Relaxed structures from a DFT study of these cases:
- Ag (Fm-3m)
- pseudomorphic Ag on Ti(0001)

They can include metastable forms and reference structures, such as a clean host or a free molecule. Learned potentials proposed many of the starting structures, and made any amorphous part.

A clean slab (Ti8, net moment 2.5 μB), relaxed in r2SCAN+rVV10 with the first 2 atoms held:
8
Lattice="2.928 0 0 1.464 2.5357 0 0 0 38.2" pbc="T T F"
Ti 0 0 2
Ti 2.928 1.691 4.313
Ti 0 0 6.679
Ti 2.928 1.691 8.987
Ti 0 0 11.304
Ti 2.928 1.691 13.596
Ti 0 0 15.992
Ti 2.928 1.691 18.188

Whole layers (AgTi8, net moment 1.3 μB), relaxed in r2SCAN+rVV10 with the first 2 atoms held:
9
Lattice="2.928 0 0 1.464 2.5357 0 0 0 38.2" pbc="T T F"
Ti 0 0 2
Ti 2.928 1.691 4.313
Ti 1.464 2.535 6.68
Ti 2.928 1.69 8.987
Ti 1.464 2.535 11.298
Ti 2.928 1.69 13.609
Ti 1.464 2.535 15.95
Ti 2.928 1.689 18.173
Ag 1.464 2.535 20.451

Whole layers (AgTi8, net moment 1.3 μB), relaxed in r2SCAN+rVV10 with the first 2 atoms held:
9
Lattice="2.928 0 0 1.464 2.5357 0 0 0 38.2" pbc="T T F"
Ti 0 0 2
Ti 2.928 1.691 4.313
Ti 0 0 6.68
Ti 2.928 1.69 8.987
Ti 0 0 11.299
Ti 2.928 1.69 13.608
Ti 0 0 15.954
Ti 2.928 1.691 18.173
Ag 1.464 0.845 20.454

A clean slab (Ti8, net moment 0.7 μB), relaxed in PBEsol with the first 2 atoms held:
8
Lattice="2.9011 0 0 1.4506 2.5124 0 0 0 37.8489" pbc="T T F"
Ti 0 0 1.982
Ti 2.901 1.675 4.273
Ti 0 0 6.593
Ti 2.901 1.675 8.89
Ti 0 0 11.181
Ti 2.901 1.675 13.465
Ti 0 0 15.819
Ti 2.901 1.675 17.956

Whole layers (AgTi8, net moment 0.7 μB), relaxed in PBEsol with the first 2 atoms held:
9
Lattice="2.9011 0 0 1.4506 2.5124 0 0 0 37.8489" pbc="T T F"
Ti 0 0 1.982
Ti 2.901 1.675 4.273
Ti 1.451 2.512 6.595
Ti 2.901 1.674 8.89
Ti 1.451 2.511 11.178
Ti 2.901 1.673 13.478
Ti 1.451 2.51 15.788
Ti 2.901 1.672 18.013
Ag 1.451 2.509 20.282

A clean slab (Ti8, net moment 0.6 μB), relaxed in rev-vdW-DF2 with the first 2 atoms held:
8
Lattice="2.9159 0 0 1.458 2.5253 0 0 0 38.0422" pbc="T T F"
Ti 0 0 1.992
Ti 2.916 1.683 4.295
Ti 0 0 6.628
Ti 2.916 1.683 8.939
Ti 0 0 11.24
Ti 2.916 1.683 13.538
Ti 0 0 15.904
Ti 2.916 1.683 18.055

Whole layers (AgTi8, net moment 0.6 μB), relaxed in rev-vdW-DF2 with the first 2 atoms held:
9
Lattice="2.9159 0 0 1.458 2.5253 0 0 0 38.0422" pbc="T T F"
Ti 0 0 1.992
Ti 2.916 1.683 4.295
Ti 0 0 6.63
Ti 2.916 1.683 8.938
Ti 0 0 11.238
Ti 2.916 1.683 13.55
Ti 0 0 15.872
Ti 2.916 1.683 18.108
Ag 0 0 20.411

A clean slab (Ti8, net moment 2 μB), relaxed in RPBE with the first 2 atoms held:
8
Lattice="2.9669 0 0 1.4835 2.5694 0 0 0 38.7077" pbc="T T F"
Ti 0 0 2.027
Ti 2.967 1.713 4.37
Ti 0 0 6.748
Ti 2.967 1.713 9.094
Ti 0 0 11.445
Ti 2.967 1.713 13.774
Ti 0 0 16.194
Ti 2.967 1.713 18.4

Whole layers (AgTi8, net moment 1.1 μB), relaxed in RPBE with the first 2 atoms held:
9
Lattice="2.9669 0 0 1.4835 2.5694 0 0 0 38.7077" pbc="T T F"
Ti 0 0 2.027
Ti 2.967 1.713 4.37
Ti 1.483 2.569 6.75
Ti 2.967 1.712 9.096
Ti 1.483 2.568 11.44
Ti 2.967 1.712 13.79
Ti 1.483 2.568 16.163
Ti 2.967 1.711 18.426
Ag 1.483 2.568 20.776

Whole layers (Ag2Ti8, net moment 1.3 μB), relaxed in r2SCAN+rVV10 with the first 2 atoms held:
10
Lattice="2.928 0 0 1.464 2.5357 0 0 0 38.2" pbc="T T F"
Ti 0 0 2
Ti 2.928 1.691 4.313
Ti 1.464 2.533 6.68
Ti 2.928 1.686 8.989
Ti 1.464 2.53 11.301
Ti 2.928 1.682 13.611
Ti 1.464 2.526 15.971
Ti 2.928 1.679 18.192
Ag 1.464 2.519 20.518
Ag 1.464 0.826 22.853

Whole layers (Ag2Ti8, net moment 1.3 μB), relaxed in r2SCAN+rVV10 with the first 2 atoms held:
10
Lattice="2.928 0 0 1.464 2.5357 0 0 0 38.2" pbc="T T F"
Ti 0 0 2
Ti 2.928 1.691 4.313
Ti 2.928 0.003 6.678
Ti 2.928 1.696 8.987
Ti 2.928 0.007 11.297
Ti 2.928 1.699 13.605
Ti 2.928 0.01 15.964
Ti 2.928 1.701 18.185
Ag 2.928 0.011 20.511
Ag 2.928 1.702 22.857

Whole layers (Ag2Ti8, net moment 0.7 μB), relaxed in PBEsol with the first 2 atoms held:
10
Lattice="2.9011 0 0 1.4506 2.5124 0 0 0 37.8489" pbc="T T F"
Ti 0 0 1.982
Ti 2.901 1.675 4.273
Ti 1.451 2.512 6.594
Ti 2.901 1.675 8.89
Ti 0 0 11.178
Ti 2.901 1.675 13.476
Ti 2.901 0.001 15.801
Ti 2.901 1.676 18.021
Ag 2.901 0.002 20.333
Ag 1.451 0.839 22.656

Whole layers (Ag2Ti8, net moment 0.6 μB), relaxed in rev-vdW-DF2 with the first 2 atoms held:
10
Lattice="2.9159 0 0 1.458 2.5253 0 0 0 38.0422" pbc="T T F"
Ti 0 0 1.992
Ti 2.916 1.683 4.295
Ti 1.458 2.525 6.629
Ti 2.916 1.683 8.939
Ti 2.916 0.001 11.239
Ti 2.916 1.685 13.551
Ti 2.916 0.002 15.887
Ti 2.916 1.686 18.118
Ag 2.916 0.004 20.455
Ag 1.458 0.846 22.836

Whole layers (Ag2Ti8, net moment 1.1 μB), relaxed in RPBE with the first 2 atoms held:
10
Lattice="2.9669 0 0 1.4835 2.5694 0 0 0 38.7077" pbc="T T F"
Ti 0 0 2.027
Ti 2.967 1.713 4.37
Ti 2.967 0.002 6.748
Ti 2.967 1.717 9.095
Ti 2.967 0.004 11.439
Ti 2.967 1.718 13.784
Ti 2.967 0.005 16.173
Ti 2.967 1.718 18.43
Ag 2.967 0.005 20.818
Ag 1.483 0.862 23.274

Whole layers (Ag3Ti8, net moment 1.3 μB), relaxed in r2SCAN+rVV10 with the first 2 atoms held:
11
Lattice="2.928 0 0 1.464 2.5357 0 0 0 38.2" pbc="T T F"
Ti 0 0 2
Ti 2.928 1.691 4.313
Ti 2.928 0.004 6.678
Ti 2.928 1.698 8.987
Ti 2.928 0.009 11.3
Ti 2.928 1.702 13.605
Ti 2.928 0.014 15.971
Ti 2.928 1.706 18.194
Ag 2.928 0.019 20.533
Ag 1.464 0.867 22.878
Ag 2.928 1.713 25.195

Whole layers (Ag3Ti8, net moment 1.3 μB), relaxed in r2SCAN+rVV10 with the first 2 atoms held:
11
Lattice="2.928 0 0 1.464 2.5357 0 0 0 38.2" pbc="T T F"
Ti 0 0 2
Ti 2.928 1.691 4.313
Ti 2.928 0.003 6.678
Ti 2.928 1.695 8.986
Ti 2.928 0.007 11.299
Ti 2.928 1.699 13.603
Ti 2.928 0.011 15.969
Ti 2.928 1.703 18.191
Ag 2.928 0.017 20.529
Ag 1.464 0.866 22.878
Ag 2.928 0.023 25.203

Whole layers (Ag3Ti8, net moment 0.7 μB), relaxed in PBEsol with the first 2 atoms held:
11
Lattice="2.9011 0 0 1.4506 2.5124 0 0 0 37.8489" pbc="T T F"
Ti 0 0 1.982
Ti 2.901 1.675 4.273
Ti 1.451 2.511 6.593
Ti 2.901 1.673 8.89
Ti 1.451 2.509 11.18
Ti 2.901 1.671 13.473
Ti 1.451 2.509 15.806
Ti 2.901 1.671 18.025
Ag 1.451 2.51 20.351
Ag 1.451 0.835 22.689
Ag 2.901 1.673 24.994

Whole layers (Ag3Ti8, net moment 0.6 μB), relaxed in rev-vdW-DF2 with the first 2 atoms held:
11
Lattice="2.9159 0 0 1.458 2.5253 0 0 0 38.0422" pbc="T T F"
Ti 0 0 1.992
Ti 2.916 1.683 4.295
Ti 2.916 0.001 6.628
Ti 2.916 1.684 8.939
Ti 2.916 0.001 11.239
Ti 2.916 1.685 13.547
Ti 2.916 0.002 15.89
Ti 2.916 1.685 18.121
Ag 2.916 0.004 20.473
Ag 1.458 0.847 22.859
Ag 2.916 1.689 25.228

Whole layers (Ag3Ti8, net moment 1.1 μB), relaxed in RPBE with the first 2 atoms held:
11
Lattice="2.9669 0 0 1.4835 2.5694 0 0 0 38.7077" pbc="T T F"
Ti 0 0 2.027
Ti 2.967 1.713 4.37
Ti 1.483 2.568 6.749
Ti 2.967 1.71 9.096
Ti 1.483 2.566 11.443
Ti 2.967 1.708 13.785
Ti 1.484 2.563 16.182
Ti 2.967 1.706 18.439
Ag 1.483 2.563 20.844
Ag 1.484 0.85 23.307
Ag 2.967 1.706 25.753

Whole layers (AgTi8, net moment 3.4 μB), relaxed in r2SCAN+rVV10 with the first 2 atoms held:
9
Lattice="2.928 0 0 1.464 2.5357 0 0 0 38.2" pbc="T T F"
Ti 0 0 2
Ti 2.928 1.691 4.313
Ti 2.928 0.001 6.684
Ti 2.928 1.692 8.993
Ti 2.928 0.003 11.289
Ti 2.928 1.695 13.66
Ti 2.928 0.005 15.876
Ag 2.928 1.695 18.259
Ti 2.928 0.005 20.593

Whole layers (AgTi8, net moment 2.7 μB), relaxed in r2SCAN+rVV10 with the first 2 atoms held:
9
Lattice="2.928 0 0 1.464 2.5357 0 0 0 38.2" pbc="T T F"
Ti 0 0 2
Ti 2.928 1.691 4.313
Ti 0 0 6.683
Ti 2.928 1.691 8.992
Ti 0 0 11.287
Ti 2.928 1.691 13.657
Ti 0 0 15.869
Ag 2.928 1.692 18.262
Ti 1.464 0.846 20.617

Whole layers (AgTi8, net moment 0.1 μB), relaxed in PBEsol with the first 2 atoms held:
9
Lattice="2.9011 0 0 1.4506 2.5124 0 0 0 37.8489" pbc="T T F"
Ti 0 0 1.982
Ti 2.901 1.675 4.273
Ti 1.451 2.512 6.596
Ti 2.901 1.674 8.89
Ti 1.451 2.511 11.17
Ti 2.901 1.673 13.507
Ti 1.451 2.51 15.71
Ag 2.901 1.673 18.082
Ti 1.451 2.51 20.425

Whole layers (AgTi8, net moment 1.3 μB), relaxed in rev-vdW-DF2 with the first 2 atoms held:
9
Lattice="2.9159 0 0 1.458 2.5253 0 0 0 38.0422" pbc="T T F"
Ti 0 0 1.992
Ti 2.916 1.683 4.295
Ti 1.458 2.525 6.633
Ti 2.916 1.682 8.939
Ti 1.458 2.523 11.232
Ti 2.916 1.681 13.583
Ti 1.458 2.522 15.796
Ag 2.916 1.68 18.196
Ti 1.458 2.521 20.57

Whole layers (AgTi8, net moment 2.2 μB), relaxed in RPBE with the first 2 atoms held:
9
Lattice="2.9669 0 0 1.4835 2.5694 0 0 0 38.7077" pbc="T T F"
Ti 0 0 2.027
Ti 2.967 1.713 4.37
Ti 2.967 0.001 6.752
Ti 2.967 1.715 9.101
Ti 2.967 0.003 11.431
Ti 2.967 1.717 13.835
Ti 2.967 0.004 16.078
Ag 2.967 1.717 18.541
Ti 2.967 0.004 20.959
